Relaxed surfaces of TaCu3S4 (P-43m)

Miller indices refer to the conventional cell with roughly a = 5.5 Å. A slab's termination, or an adsorbate's site, needn't be the most stable one. Unless it was free, the lattice is the bulk crystal's, which may come from another functional.

A (100) slab (12 Cu, 16 S and 4 Ta atoms), relaxed in r2SCAN:
32
Lattice="7.7689 0 0 0 7.7689 0 0 0 25.8869" pbc="T T F"
Cu 0 0 7.76
S 0 1.887 8.92
S 3.884 1.921 8.883
S 3.884 5.848 8.883
S 0 5.882 8.92
Ta 3.884 3.884 10.062
Cu 2.005 1.879 10.231
Cu 5.764 1.879 10.231
Cu 2.005 5.89 10.231
Cu 5.764 5.89 10.231
Ta 0 0 10.315
S 2.021 3.884 11.452
S 5.748 3.884 11.452
S 1.889 0 11.62
S 5.88 0 11.62
Cu 3.884 3.884 12.839
Cu 0 0 13.048
S 3.884 1.996 14.266
S 3.884 5.773 14.266
S 0 1.863 14.435
S 0 5.906 14.435
Ta 3.884 3.884 15.572
Cu 2.006 1.88 15.656
Cu 5.763 1.88 15.656
Cu 2.006 5.889 15.656
Cu 5.763 5.889 15.656
Ta 0 0 15.825
S 1.964 0 17.004
S 5.805 0 17.004
S 1.997 3.884 16.967
S 5.772 3.884 16.967
Cu 3.884 3.884 18.127

A (100) slab with CO added as an adsorbate (1 C, 12 Cu, 1 O, 16 S and 4 Ta atoms), relaxed in r2SCAN with the first 17 atoms held:
34
Lattice="7.7689 0 0 0 7.7689 0 0 0 25.8869" pbc="T T F"
Cu 0 0 6.51
S 3.884 1.921 7.633
S 3.884 5.848 7.633
S 0 1.887 7.67
S 0 5.882 7.67
Ta 3.884 3.884 8.812
Cu 2.005 1.879 8.981
Cu 5.764 1.879 8.981
Cu 2.005 5.89 8.981
Cu 5.764 5.89 8.981
Ta 0 0 9.065
S 2.021 3.884 10.202
S 5.748 3.884 10.202
S 1.889 0 10.37
S 5.88 0 10.37
Cu 3.884 3.884 11.589
Cu 0 0 11.798
S 3.884 1.997 13.015
S 3.884 5.773 13.015
S -0.001 1.862 13.19
S -0.001 5.906 13.19
Ta 3.884 3.885 14.325
Cu 2.009 1.87 14.401
Cu 5.758 1.87 14.402
Cu 2.009 5.899 14.401
Cu 5.758 5.899 14.402
Ta -0.001 0 14.58
S 2.034 3.884 15.713
S 5.732 3.884 15.714
S 1.963 0 15.761
S 5.804 0 15.762
Cu 3.883 3.88 17.03
C 3.88 3.87 18.829
O 3.877 3.862 19.962
